Relaxed structures from a DFT study of a free-standing (010) film of 4 cation layers cut from polar orthorhombic (Pca21) HfO2; polar axis c, bare

They can include metastable forms, forms that only their symmetry keeps from distorting, and reference structures, such as a clean host or a free molecule. Many lattices were held, and may come from another functional. Learned potentials proposed many of the starting structures, and made any amorphous part.

A film (8 Hf and 16 O atoms), relaxed in r2SCAN+rVV10:
24
Lattice="5.0381 0 0 0 5.2247 0 0 0 23.5" pbc="T T F"
O 4.744 3.428 6.983
O 2.21 0.947 7.216
Hf 0.932 4.719 7.889
Hf 3.539 2.2 8.125
O 4.783 0.737 8.867
O 2.386 3.802 8.978
O 4.849 3.375 9.5
O 2.519 1.292 9.855
Hf 3.765 4.961 10.528
Hf 1.338 2.731 10.652
O 0.595 4.681 11.456
O 3.035 3.371 11.596
O 3.093 0.679 12.342
O 0.494 1.947 12.289
Hf 1.211 0.22 13.244
Hf 3.711 2.373 13.302
O 2.48 3.912 14.12
O 5.013 3.938 14.084
O 4.941 1.209 14.696
O 2.408 1.426 14.718
Hf 1.115 2.97 15.532
Hf 3.628 4.901 15.519
O 4.482 3.413 16.495
O 1.973 4.452 16.517

A film (8 Hf and 16 O atoms), relaxed in r2SCAN+rVV10:
24
Lattice="5.0381 0 0 0 5.2247 0 0 0 24" pbc="T T F"
O 4.968 1.622 7.022
O 2.519 4.508 7.021
Hf 3.744 3.065 7.695
Hf 1.225 0.453 8.063
O 2.375 2.056 8.686
O 0.076 4.073 8.686
O 0.073 1.424 9.767
O 2.378 4.705 9.767
Hf 1.225 3.065 10.288
Hf 3.744 0.453 10.933
O 2.61 2.129 11.444
O 4.878 4.001 11.444
O 4.878 1.389 12.556
O 2.611 4.742 12.556
Hf 3.744 3.065 13.067
Hf 1.225 0.453 13.712
O 2.378 2.094 14.233
O 0.073 4.037 14.233
O 0.076 1.461 15.314
O 2.375 4.669 15.314
Hf 1.226 3.065 15.937
Hf 3.745 0.453 16.305
O 2.52 1.896 16.979
O 4.969 4.234 16.979
